Relaxed crystal structures

Rb3NdSb2O6 (P-3m1), relaxed in r2SCAN:
{"group": "P-3m1", "cell": {"a": 6.239, "c": 7.506}, "sites": [["Rb", "1a", 0, 0, 0], ["Rb", "2d", "1/3", "2/3", 0.3461], ["Nd", "1b", 0, 0, 0.5], ["Sb", "2d", "1/3", "2/3", 0.8114], ["O", "6i", 0.1762, 0.8238, 0.6873]]}

Sb2O5 (Pnma), relaxed in r2SCAN:
{"group": "Pnma", "cell": {"a": 5.432, "b": 12.494, "c": 4.816}, "sites": [["Sb", "8d", 0.1568, 0.111, 0.9934], ["O", "4c", 0.1127, 0.25, 0.1602], ["O", "8d", 0.4685, 0.1416, 0.8356], ["O", "8d", 0.1503, 0.9518, 0.8308]]}

NdSbO4 (C2/c), relaxed in r2SCAN:
{"group": "I2/a", "cell": {"a": 5.676, "b": 11.193, "c": 5.099, "beta": 97.47}, "sites": [["Nd", "4e", 0.25, 0.1091, 0], ["Sb", "4e", 0.25, 0.6596, 0], ["O", "8f", 0.0276, 0.7182, 0.2439], ["O", "8f", 0.9019, 0.457, 0.2394]]}
